Relaxed structures: P6/mmm TaB2(10-11) on Fddd RuAl2(111)

5 cells of TaB2(10-11) on 3 of RuAl2(111), with [11-2-3] along [1-10]; the film is strained by +2.6% and −0.4% in the plane and −0.2% along its normal. The learned potential PET-MAD placed the film on the substrate, for up to three pairs of terminations. DFT then relaxed up to 6 Å on each side of the interface, with the rest of the substrate held and the rest of the film rigid, and the same atoms of each slab alone.

The interface (72 Al, 60 B, 36 Ru and 30 Ta atoms), relaxed in r2SCAN+rVV10:
198
Lattice="4.6229 0 0 -1.0402 14.4912 0 0 0 48" pbc="T T F"
Al 2.683 2.941 7.096
Al 3.878 7.772 7.096
Al 0.449 12.602 7.096
Al 3.994 0.2 7.717
Al 0.566 5.03 7.717
Al 1.76 9.86 7.717
Ru 0.337 2.543 8.146
Ru 1.531 7.374 8.146
Ru 2.726 12.204 8.146
Ru 2.678 4.467 9.116
Ru 3.872 9.298 9.116
Ru 0.443 14.128 9.116
Al 2.66 1.862 9.366
Al 3.854 6.693 9.366
Al 0.426 11.523 9.366
Al 0.331 3.951 10.22
Al 1.525 8.782 10.22
Al 2.719 13.612 10.22
Al 0.369 1.378 10.59
Al 1.563 6.208 10.59
Al 2.757 11.038 10.59
Al 2.672 3.358 11.491
Al 3.866 8.188 11.491
Al 0.437 13.019 11.491
Ru 2.622 0.806 11.828
Ru 3.817 5.637 11.828
Ru 0.388 10.467 11.828
Ru 0.308 2.799 12.721
Ru 1.502 7.629 12.721
Ru 2.697 12.46 12.721
Al 0.254 0.249 13.012
Al 1.448 5.08 13.012
Al 2.642 9.91 13.012
Al 2.565 2.241 13.931
Al 3.759 7.071 13.931
Al 0.331 11.902 13.931
Al 3.791 4.501 14.268
Al 0.363 9.331 14.268
Al 1.557 14.161 14.268
Al 0.285 1.661 15.187
Al 1.48 6.492 15.187
Al 2.674 11.322 15.187
Ru 1.425 3.943 15.477
Ru 2.62 8.773 15.477
Ru -0.809 13.603 15.477
Ru 2.543 1.103 16.396
Ru 3.737 5.934 16.396
Ru 0.308 10.764 16.396
Al 3.682 3.385 16.687
Al 0.254 8.215 16.687
Al 1.448 13.045 16.687
Al 0.177 0.545 17.606
Al 1.371 5.376 17.606
Al 2.565 10.206 17.606
Al 1.403 2.805 17.943
Al 2.597 7.636 17.943
Al -0.832 12.466 17.943
Al 3.714 4.796 18.861
Al 0.285 9.627 18.861
Al 1.48 14.457 18.861
Ru 3.66 2.247 19.152
Ru 0.231 7.077 19.152
Ru 1.425 11.908 19.152
Ru 1.348 4.239 20.071
Ru 2.543 9.069 20.071
Ru -0.886 13.899 20.071
Al 1.294 1.689 20.362
Al 2.488 6.52 20.362
Al 3.682 11.35 20.362
Al 3.605 3.68 21.281
Al 0.177 8.511 21.281
Al 1.371 13.341 21.281
Al 3.637 1.11 21.618
Al 0.208 5.94 21.618
Al 1.403 10.771 21.618
Al 1.326 3.101 22.536
Al 2.52 7.931 22.536
Al -0.909 12.762 22.536
Ru 1.271 0.552 22.827
Ru 2.466 5.382 22.827
Ru 3.66 10.213 22.827
Ru 3.605 2.533 23.712
Ru 0.162 7.383 23.737
Ru 1.323 12.206 23.75
Al 0.126 4.83 24.028
Al 2.479 14.463 24.046
Al 1.295 9.678 24.079
Al 1.266 1.951 24.902
Al 2.448 6.804 24.949
Al 3.528 11.66 24.951
Al 2.492 4.213 25.275
Al 3.631 9.075 25.367
Al 0.198 13.866 25.374
Al 3.593 1.477 26.119
Al 0.181 6.319 26.146
Al 1.237 11.162 26.284
Ru 0.186 3.658 26.369
Ru 1.287 8.564 26.396
Ru 2.482 13.407 26.457
Ru 1.312 0.918 27.415
Ru 2.542 5.62 27.364
Ru 3.338 10.478 27.72
Al 2.45 3.186 27.826
Al 3.538 7.894 27.88
Al -0.079 12.887 27.978
Al 0.225 5.008 28.277
Al 3.629 0.511 28.424
Al 0.98 9.729 28.496
B 1.677 5.212 29.847
B -0.578 10.969 29.811
B 2.733 2.234 29.966
B 0.466 8.073 30.031
B 2.818 13.809 30.155
Ta 1.535 0.162 30.378
Ta 0.394 3.042 30.355
Ta 3.83 6.053 30.427
Ta 2.796 8.922 30.433
Ta 1.697 11.784 30.383
B 2.711 3.906 30.52
B 1.569 6.842 30.543
B -0.62 12.592 30.519
B 3.843 0.994 30.628
B 0.467 9.721 30.658
B 0.312 1.404 32.041
B 3.795 4.301 32.007
B 1.543 10.117 32.048
B 0.4 12.99 32.04
B 2.634 7.201 32.062
Ta 2.614 2.237 32.383
Ta 1.46 5.119 32.367
Ta 0.343 8.025 32.422
Ta -0.763 10.93 32.387
Ta 2.704 13.824 32.432
B 1.415 0.147 32.725
B 0.281 3.048 32.717
B 3.754 5.942 32.743
B 1.522 11.754 32.731
B 2.636 8.848 32.755
B 2.495 0.545 34.111
B 1.366 3.445 34.099
B 0.229 6.33 34.115
B 3.725 9.243 34.114
B 2.592 12.131 34.116
Ta 0.164 1.361 34.47
Ta 3.657 4.255 34.462
Ta 2.53 7.152 34.477
Ta 1.396 10.06 34.466
Ta 0.254 12.954 34.471
B 2.466 2.188 34.805
B 1.334 5.086 34.805
B 0.201 7.985 34.805
B 3.692 10.883 34.805
B 2.559 13.781 34.805
B 3.533 2.569 36.186
B 2.4 5.467 36.186
B 1.268 8.366 36.186
B 0.135 11.264 36.186
B -0.998 14.162 36.186
Ta 2.334 0.487 36.531
Ta 1.201 3.385 36.531
Ta 0.069 6.283 36.531
Ta 3.559 9.181 36.531
Ta 2.426 12.08 36.531
B 0.009 1.306 36.874
B 3.499 4.205 36.874
B 2.367 7.103 36.874
B 1.234 10.001 36.874
B 0.101 12.899 36.874
B 1.104 1.69 38.259
B -0.028 4.589 38.259
B 3.462 7.487 38.259
B 2.329 10.385 38.259
B 1.197 13.284 38.259
Ta 3.397 2.51 38.58
Ta 2.265 5.408 38.58
Ta 1.132 8.306 38.58
Ta -0.001 11.204 38.58
Ta 3.49 14.103 38.58
B 2.232 0.44 38.939
B 1.1 3.338 38.939
B -0.033 6.236 38.939
B 3.458 9.134 38.939
B 2.325 12.033 38.939
Ta 0.979 1.635 40.566
Ta -0.153 4.533 40.566
Ta 3.337 7.431 40.566
Ta 2.204 10.329 40.566
Ta 1.072 13.227 40.566
B 3.284 0.813 40.676
B 2.151 3.712 40.676
B 1.019 6.61 40.676
B -0.114 9.508 40.676
B 3.376 12.406 40.676
B 3.331 2.489 40.965
B 2.198 5.388 40.965
B 1.066 8.286 40.965
B -0.067 11.184 40.965
B 3.423 14.082 40.965

The strained slab of P6/mmm TaB2(10-11) alone (60 B and 30 Ta atoms), relaxed in r2SCAN+rVV10:
90
Lattice="4.6229 0 0 -1.0402 14.4912 0 0 0 24" pbc="T T F"
B 2.684 2.193 6.512
B 1.552 5.091 6.512
B 0.419 7.99 6.512
B -0.714 10.888 6.512
B 2.776 13.786 6.512
B 3.843 0.967 6.82
B 2.711 3.865 6.818
B 1.578 6.763 6.819
B 0.446 9.661 6.82
B -0.687 12.559 6.818
Ta 1.52 0.147 6.934
Ta 0.388 3.046 6.934
Ta 3.878 5.944 6.934
Ta 2.745 8.842 6.934
Ta 1.613 11.741 6.934
B 0.266 1.338 8.555
B 3.757 4.237 8.555
B 2.624 7.135 8.555
B 1.491 10.033 8.555
B 0.359 12.931 8.555
Ta 2.59 2.166 8.92
Ta 1.458 5.064 8.92
Ta 0.325 7.963 8.92
Ta 3.815 10.861 8.92
Ta 2.683 13.759 8.92
B 1.402 0.094 9.229
B 0.269 2.992 9.229
B 3.759 5.89 9.229
B 2.627 8.788 9.229
B 1.494 11.687 9.229
B 2.492 0.484 10.619
B 1.36 3.382 10.619
B 0.227 6.281 10.619
B 3.717 9.179 10.619
B 2.585 12.077 10.619
Ta 0.174 1.301 10.972
Ta 3.664 4.199 10.972
Ta 2.531 7.097 10.972
Ta 1.399 9.995 10.972
Ta 0.266 12.894 10.972
B 2.464 2.131 11.312
B 1.332 5.029 11.312
B 0.199 7.927 11.312
B 3.689 10.825 11.312
B 2.557 13.724 11.312
B 3.531 2.512 12.692
B 2.398 5.41 12.692
B 1.265 8.308 12.692
B 0.133 11.206 12.692
B -1 14.105 12.692
Ta 2.332 0.429 13.038
Ta 1.199 3.328 13.038
Ta 0.066 6.226 13.038
Ta 3.557 9.124 13.038
Ta 2.424 12.022 13.038
B 0.007 1.249 13.381
B 3.497 4.147 13.381
B 2.364 7.045 13.381
B 1.232 9.944 13.381
B 0.099 12.842 13.381
B 1.102 1.633 14.765
B -0.031 4.531 14.765
B 3.46 7.43 14.765
B 2.327 10.328 14.765
B 1.194 13.226 14.765
Ta 3.395 2.452 15.086
Ta 2.262 5.35 15.086
Ta 1.13 8.249 15.086
Ta -0.003 11.147 15.086
Ta 3.487 14.045 15.086
B 2.23 0.382 15.446
B 1.097 3.28 15.446
B -0.035 6.179 15.446
B 3.455 9.077 15.446
B 2.323 11.975 15.446
Ta 0.977 1.577 17.073
Ta -0.156 4.475 17.073
Ta 3.335 7.374 17.073
Ta 2.202 10.272 17.073
Ta 1.07 13.17 17.073
B 3.281 0.756 17.182
B 2.149 3.654 17.182
B 1.016 6.553 17.182
B -0.116 9.451 17.182
B 3.374 12.349 17.182
B 3.329 2.432 17.471
B 2.196 5.33 17.471
B 1.063 8.229 17.471
B -0.069 11.127 17.471
B 3.421 14.025 17.471
